Relaxed structures: P-3m1 Nd2O2S(0001) on Pm-3m BaSnO3(100)

6 cells of Nd2O2S(0001) on 5 of BaSnO3(100), with [11-20] along [010]; the film is strained by +4.2% and +0.2% in the plane and −2.0% along its normal. The learned potential PET-MAD placed the film on the substrate, for up to three pairs of terminations. DFT then relaxed up to 6 Å on each side of the interface, with the rest of the substrate held and the rest of the film rigid, and the same atoms of each slab alone.

The interface (25 Ba, 36 Nd, 111 O, 18 S and 25 Sn atoms), relaxed in r2SCAN+rVV10:
215
Lattice="4.1233 0 0 0 20.6164 0 0 0 53.76" pbc="T T F"
O 2.059 2.06 7.187
O 2.059 6.183 7.187
O 2.059 10.307 7.187
O 2.059 14.43 7.187
O 2.059 18.553 7.187
Ba 0.001 -0.001 7.311
Ba 0.001 4.122 7.311
Ba 0.001 8.245 7.311
Ba 0.001 12.369 7.311
Ba 0.001 16.492 7.311
O 2.062 -0.002 9.247
O 0 2.06 9.247
Sn 2.061 2.059 9.226
O 2.062 4.122 9.247
O 0 6.183 9.247
Sn 2.061 6.183 9.226
O 2.062 8.245 9.247
O 0 10.307 9.247
Sn 2.061 10.306 9.226
O 2.062 12.368 9.247
O 0 14.43 9.247
Sn 2.061 14.429 9.226
O 2.062 16.491 9.247
O 0 18.553 9.247
Sn 2.061 18.552 9.226
O 2.061 2.062 11.297
Ba 4.121 4.12 11.326
O 2.061 6.185 11.297
Ba 4.121 8.244 11.326
O 2.061 10.309 11.297
Ba 4.121 12.367 11.326
O 2.061 14.432 11.297
Ba 4.121 16.49 11.326
O 2.061 18.555 11.297
Ba 4.121 20.614 11.326
O 2.062 0 13.36
O 0 2.062 13.36
Sn 2.062 2.062 13.36
O 2.062 4.123 13.36
O 0 6.185 13.36
Sn 2.062 6.185 13.36
O 2.062 8.246 13.36
O 0 10.308 13.36
Sn 2.062 10.308 13.36
O 2.062 12.37 13.36
O 0 14.431 13.36
Sn 2.062 14.431 13.36
O 2.062 16.493 13.36
O 0 18.555 13.36
Sn 2.062 18.555 13.36
Ba 0 0 15.422
O 2.062 2.062 15.422
Ba 0 4.123 15.422
O 2.062 6.185 15.422
Ba 0 8.246 15.422
O 2.062 10.308 15.422
Ba 0 12.37 15.422
O 2.062 14.431 15.422
Ba 0 16.493 15.422
O 2.062 18.555 15.422
O 2.062 0 17.483
O 0 2.062 17.483
Sn 2.062 2.062 17.483
O 2.062 4.123 17.483
O 0 6.185 17.483
Sn 2.062 6.185 17.483
O 2.062 8.246 17.483
O 0 10.308 17.483
Sn 2.062 10.308 17.483
O 2.062 12.37 17.483
O 0 14.431 17.483
Sn 2.062 14.431 17.483
O 2.062 16.493 17.483
O 0 18.555 17.483
Sn 2.062 18.555 17.483
Ba 0 0 19.545
O 2.062 2.062 19.545
Ba 0 4.123 19.545
O 2.062 6.185 19.545
Ba 0 8.246 19.545
O 2.062 10.308 19.545
Ba 0 12.37 19.545
O 2.062 14.431 19.545
Ba 0 16.493 19.545
O 2.062 18.555 19.545
O 2.065 20.59 21.536
O 0.011 2.032 21.582
Sn 2.073 2.038 21.578
O 2.076 4.113 21.609
O 0.021 6.191 21.584
Sn 2.083 6.212 21.601
O 2.08 8.272 21.589
Sn 2.082 10.31 21.639
O 2.05 12.374 21.647
Sn 2.012 14.437 21.6
O 4.071 14.442 21.599
O 2.036 16.509 21.609
O 0.002 18.547 21.639
Sn 2.061 18.557 21.598
O 0.021 10.33 21.665
O 2.082 1.797 23.602
Ba 0.022 4.119 23.572
O 2.109 6.301 23.64
O 1.879 14.529 23.642
Ba 4.084 12.373 23.729
Ba 4.038 16.535 23.672
O 2.103 18.623 23.692
Ba 0.032 20.587 23.66
Ba 0.079 8.262 23.81
O 2.148 10.31 23.753
O 2.07 4.046 25.295
Sn 2.091 2.034 25.609
O 0.024 2.198 25.667
Sn 2.123 6.102 25.675
O 2.051 12.482 25.709
Sn 1.737 14.528 25.667
O 0.067 5.848 25.774
O 2.233 8.189 25.819
Sn 2.214 10.348 25.822
O 3.805 14.48 25.772
O 1.868 16.541 25.804
O 0.082 18.469 25.821
Sn 2.155 18.584 25.753
O 0.165 10.336 25.949
O 2.148 -0.001 26.009
Nd 0.146 3.929 27.493
O 2.047 2.296 27.591
O 2.186 5.263 27.568
O 1.346 14.539 27.716
O 2.453 10.921 27.812
O 2.349 18.396 27.786
Nd 3.224 13.326 28.027
Nd 0.485 17.065 28.067
O 0.438 7.968 28.292
Nd 2.434 0.15 28.511
Nd 0.405 10.103 28.605
Nd 2.505 7.073 28.842
S 2.725 16.042 30.145
S 0.436 19.531 30.06
S 0.459 5.611 30.345
S 0.599 12.54 30.284
S 2.689 2.224 30.405
S 2.54 9.251 30.542
Nd 0.552 14.875 32.146
Nd 0.553 1.186 32.176
Nd 2.593 4.522 32.179
Nd 0.524 7.984 32.248
Nd 2.613 11.462 32.23
Nd 2.609 18.319 32.192
O 2.605 0.009 32.791
O 0.543 3.446 32.791
O 2.605 6.881 32.791
O 0.543 10.318 32.791
O 2.605 13.754 32.791
O 0.543 17.19 32.791
O 0.54 1.114 34.537
O 2.602 4.55 34.537
O 0.54 7.986 34.537
O 2.602 11.422 34.537
O 0.54 14.858 34.537
O 2.602 18.294 34.537
Nd 0.542 3.428 35.127
Nd 2.604 6.864 35.127
Nd 0.542 10.3 35.127
Nd 2.604 13.736 35.127
Nd 0.542 17.172 35.127
Nd 2.604 20.608 35.127
S 2.604 2.279 37.001
S 0.542 5.715 37.001
S 2.604 9.151 37.001
S 0.542 12.587 37.001
S 2.604 16.023 37.001
S 0.542 19.459 37.001
Nd 0.543 1.131 38.873
Nd 2.605 4.567 38.873
Nd 0.543 8.003 38.873
Nd 2.605 11.44 38.873
Nd 0.543 14.876 38.873
Nd 2.605 18.312 38.873
O 2.605 0.009 39.465
O 0.543 3.446 39.465
O 2.605 6.881 39.465
O 0.543 10.318 39.465
O 2.605 13.754 39.465
O 0.543 17.19 39.465
O 0.54 1.114 41.211
O 2.602 4.55 41.211
O 0.54 7.986 41.211
O 2.602 11.422 41.211
O 0.54 14.858 41.211
O 2.602 18.294 41.211
Nd 0.537 3.431 41.859
Nd 2.599 6.867 41.859
Nd 0.537 10.303 41.859
Nd 2.599 13.739 41.859
Nd 0.537 17.175 41.859
Nd 2.599 20.611 41.859
S 2.6 2.292 43.813
S 0.538 5.728 43.813
S 2.6 9.164 43.813
S 0.538 12.6 43.813
S 2.6 16.036 43.813
S 0.538 19.472 43.813
Nd 0.54 1.144 45.781
Nd 2.601 4.58 45.781
Nd 0.54 8.016 45.781
Nd 2.601 11.452 45.781
Nd 0.54 14.888 45.781
Nd 2.601 18.324 45.781
O 2.604 0.001 46.347
O 0.542 3.437 46.347
O 2.604 6.873 46.347
O 0.542 10.309 46.347
O 2.604 13.745 46.347
O 0.542 17.181 46.347

The strained slab of P-3m1 Nd2O2S(0001) alone (36 Nd, 36 O and 18 S atoms), relaxed in r2SCAN+rVV10:
90
Lattice="4.1233 0 0 0 20.6164 0 0 0 32" pbc="T T F"
O 0.547 1.179 6.854
O 2.607 4.615 6.854
O 0.545 8.051 6.854
O 2.607 11.487 6.854
O 0.546 14.923 6.854
O 2.607 18.359 6.854
Nd 2.606 0.037 7.413
Nd 0.547 3.473 7.413
Nd 2.607 6.909 7.412
Nd 0.544 10.345 7.412
Nd 2.607 13.781 7.413
Nd 0.546 17.217 7.412
S 2.608 2.328 9.306
S 0.546 5.764 9.306
S 2.607 9.2 9.306
S 0.546 12.636 9.306
S 2.608 16.072 9.306
S 0.546 19.508 9.306
Nd 0.546 1.183 11.191
Nd 2.608 4.619 11.191
Nd 0.546 8.055 11.191
Nd 2.608 11.491 11.191
Nd 0.546 14.927 11.191
Nd 2.608 18.363 11.191
O 2.608 0.059 11.787
O 0.547 3.495 11.787
O 2.608 6.931 11.787
O 0.547 10.367 11.787
O 2.608 13.803 11.787
O 0.547 17.24 11.787
O 0.543 1.164 13.534
O 2.605 4.6 13.534
O 0.543 8.036 13.534
O 2.605 11.472 13.534
O 0.543 14.908 13.534
O 2.605 18.344 13.534
Nd 2.607 0.042 14.124
Nd 0.545 3.478 14.124
Nd 2.607 6.914 14.124
Nd 0.545 10.35 14.124
Nd 2.607 13.786 14.124
Nd 0.545 17.222 14.124
S 2.607 2.329 15.998
S 0.545 5.765 15.998
S 2.607 9.201 15.998
S 0.545 12.637 15.998
S 2.607 16.073 15.998
S 0.545 19.509 15.998
Nd 0.547 1.181 17.869
Nd 2.608 4.617 17.869
Nd 0.547 8.053 17.869
Nd 2.608 11.489 17.869
Nd 0.547 14.925 17.869
Nd 2.608 18.361 17.869
O 2.608 0.059 18.462
O 0.547 3.495 18.462
O 2.608 6.931 18.462
O 0.547 10.367 18.462
O 2.608 13.803 18.462
O 0.547 17.24 18.462
O 0.543 1.164 20.208
O 2.605 4.6 20.208
O 0.543 8.036 20.208
O 2.605 11.472 20.208
O 0.543 14.908 20.208
O 2.605 18.344 20.208
Nd 2.602 0.045 20.856
Nd 0.541 3.481 20.856
Nd 2.602 6.917 20.856
Nd 0.541 10.353 20.856
Nd 2.602 13.789 20.856
Nd 0.541 17.225 20.856
S 2.603 2.342 22.809
S 0.542 5.778 22.809
S 2.603 9.214 22.809
S 0.542 12.65 22.809
S 2.603 16.086 22.809
S 0.542 19.522 22.809
Nd 0.543 1.194 24.778
Nd 2.605 4.63 24.778
Nd 0.543 8.066 24.778
Nd 2.605 11.502 24.778
Nd 0.543 14.938 24.778
Nd 2.605 18.374 24.778
O 2.607 0.051 25.344
O 0.546 3.487 25.344
O 2.607 6.923 25.344
O 0.546 10.359 25.344
O 2.607 13.795 25.344
O 0.546 17.231 25.344

The interface (25 Ba, 36 Nd, 111 O, 18 S and 25 Sn atoms), relaxed in r2SCAN+rVV10:
215
Lattice="4.1233 0 0 0 20.6164 0 0 0 53.76" pbc="T T F"
O 2.064 -0.002 7.108
Sn 2.06 2.06 7.127
O 4.122 2.059 7.108
O 2.064 4.122 7.108
Sn 2.06 6.184 7.127
O 4.122 6.182 7.108
O 2.064 8.245 7.108
Sn 2.06 10.307 7.127
O 4.122 10.306 7.108
O 2.064 12.368 7.108
Sn 2.06 14.43 7.127
O 4.122 14.429 7.108
O 2.064 16.491 7.108
Sn 2.06 18.553 7.127
O 4.122 18.552 7.108
Ba 4.122 4.12 9.1
Ba 4.122 8.243 9.1
Ba 4.122 12.366 9.1
Ba 4.122 16.49 9.1
Ba 4.122 20.613 9.1
O 2.062 2.061 9.153
O 2.062 6.184 9.153
O 2.062 10.307 9.153
O 2.062 14.43 9.153
O 2.062 18.554 9.153
O 2.064 -0.002 11.21
O 0.001 2.061 11.209
Sn 2.062 2.06 11.215
O 2.064 4.122 11.21
O 0.001 6.184 11.209
Sn 2.062 6.183 11.215
O 2.064 8.245 11.21
O 0.001 10.308 11.209
Sn 2.062 10.306 11.215
O 2.064 12.368 11.21
O 0.001 14.431 11.209
Sn 2.062 14.43 11.215
O 2.064 16.491 11.21
O 0.001 18.554 11.209
Sn 2.062 18.553 11.215
Ba 0 0 13.27
O 2.062 2.062 13.27
Ba 0 4.123 13.27
O 2.062 6.185 13.27
Ba 0 8.246 13.27
O 2.062 10.308 13.27
Ba 0 12.37 13.27
O 2.062 14.431 13.27
Ba 0 16.493 13.27
O 2.062 18.555 13.27
O 2.062 0 15.331
O 0 2.062 15.331
Sn 2.062 2.062 15.331
O 2.062 4.123 15.331
O 0 6.185 15.331
Sn 2.062 6.185 15.331
O 2.062 8.246 15.331
O 0 10.308 15.331
Sn 2.062 10.308 15.331
O 2.062 12.37 15.331
O 0 14.431 15.331
Sn 2.062 14.431 15.331
O 2.062 16.493 15.331
O 0 18.555 15.331
Sn 2.062 18.555 15.331
Ba 0 0 17.393
O 2.062 2.062 17.393
Ba 0 4.123 17.393
O 2.062 6.185 17.393
Ba 0 8.246 17.393
O 2.062 10.308 17.393
Ba 0 12.37 17.393
O 2.062 14.431 17.393
Ba 0 16.493 17.393
O 2.062 18.555 17.393
O 2.062 0 19.454
O 0 2.062 19.454
Sn 2.062 2.062 19.454
O 2.062 4.123 19.454
O 0 6.185 19.454
Sn 2.062 6.185 19.454
O 2.062 8.246 19.454
O 0 10.308 19.454
Sn 2.062 10.308 19.454
O 2.062 12.37 19.454
O 0 14.431 19.454
Sn 2.062 14.431 19.454
O 2.062 16.493 19.454
O 0 18.555 19.454
Sn 2.062 18.555 19.454
O 2.042 2.038 21.509
Ba 4.113 4.119 21.495
O 2.061 6.206 21.507
Ba 0.008 8.257 21.488
O 2.078 10.312 21.52
Ba 4.121 12.368 21.475
O 2.043 14.436 21.509
Ba 0.004 16.503 21.486
O 2.086 18.55 21.532
Ba 0.003 20.603 21.504
O 4.089 2.053 23.501
O 2.048 4.132 23.544
O 4.121 6.193 23.516
O 2.057 12.374 23.502
O 4.091 14.441 23.529
O 2.078 16.48 23.543
Sn 2.035 2.058 23.575
Sn 2.059 6.196 23.569
O 2.074 8.286 23.563
O 0.03 10.307 23.582
Sn 2.087 10.328 23.611
Sn 2.036 14.426 23.579
Sn 2.101 18.533 23.637
O 0.046 18.555 23.596
O 2.061 20.578 23.613
Ba 0.073 12.391 25.417
Ba 4.107 16.433 25.445
Ba 4.065 0.038 25.504
Ba 0.118 4.153 25.489
Ba 3.998 8.229 25.458
O 1.933 2.05 25.59
O 2.058 6.238 25.596
O 2.195 10.423 25.725
O 1.912 14.389 25.66
O 2.272 18.415 25.739
O 0.764 12.159 27.924
O 3.21 15.822 27.913
O 3.07 8.49 28.008
O 0.649 19.347 27.966
O 0.828 5.111 28.146
O 3.121 1.912 28.224
Nd 2.738 10.886 28.321
Nd 2.757 18.132 28.322
Nd 1.195 14.538 28.405
Nd 1.032 7.417 28.679
Nd 0.987 0.855 28.792
Nd 2.927 4.112 28.825
S 0.93 9.833 30.391
S 2.98 13.309 30.359
S 0.985 16.796 30.382
S 2.969 20.197 30.518
S 0.926 3.038 30.634
S 3.002 6.428 30.554
Nd 0.932 12.196 32.311
Nd 2.999 15.622 32.301
Nd 0.932 19.021 32.344
Nd 2.993 1.848 32.397
Nd 0.934 5.31 32.404
Nd 2.994 8.764 32.351
O 0.934 0.746 32.948
O 2.995 4.182 32.948
O 0.934 7.618 32.948
O 2.995 11.054 32.948
O 0.934 14.49 32.948
O 2.995 17.926 32.948
O 2.992 1.85 34.694
O 0.93 5.286 34.694
O 2.992 8.722 34.694
O 0.93 12.158 34.694
O 2.992 15.594 34.694
O 0.93 19.03 34.694
Nd 0.932 0.728 35.285
Nd 2.994 4.164 35.285
Nd 0.932 7.6 35.285
Nd 2.994 11.036 35.285
Nd 0.932 14.472 35.285
Nd 2.994 17.908 35.285
S 0.932 3.015 37.158
S 2.994 6.451 37.158
S 0.932 9.887 37.158
S 2.994 13.323 37.158
S 0.932 16.759 37.158
S 2.994 20.196 37.158
Nd 2.995 1.867 39.03
Nd 0.933 5.303 39.03
Nd 2.995 8.74 39.03
Nd 0.933 12.176 39.03
Nd 2.995 15.612 39.03
Nd 0.933 19.048 39.03
O 0.934 0.746 39.623
O 2.995 4.182 39.623
O 0.934 7.618 39.623
O 2.995 11.054 39.623
O 0.934 14.49 39.623
O 2.995 17.926 39.623
O 2.992 1.85 41.369
O 0.93 5.286 41.369
O 2.992 8.722 41.369
O 0.93 12.158 41.369
O 2.992 15.594 41.369
O 0.93 19.03 41.369
Nd 0.927 0.731 42.016
Nd 2.989 4.167 42.016
Nd 0.927 7.603 42.016
Nd 2.989 11.039 42.016
Nd 0.927 14.475 42.016
Nd 2.989 17.911 42.016
S 0.929 3.028 43.97
S 2.99 6.464 43.97
S 0.929 9.9 43.97
S 2.99 13.336 43.97
S 0.929 16.772 43.97
S 2.99 20.208 43.97
Nd 2.992 1.88 45.938
Nd 0.93 5.316 45.938
Nd 2.992 8.752 45.938
Nd 0.93 12.188 45.938
Nd 2.992 15.624 45.938
Nd 0.93 19.06 45.938
O 0.933 0.737 46.504
O 2.994 4.173 46.504
O 0.933 7.609 46.504
O 2.994 11.045 46.504
O 0.933 14.481 46.504
O 2.994 17.917 46.504
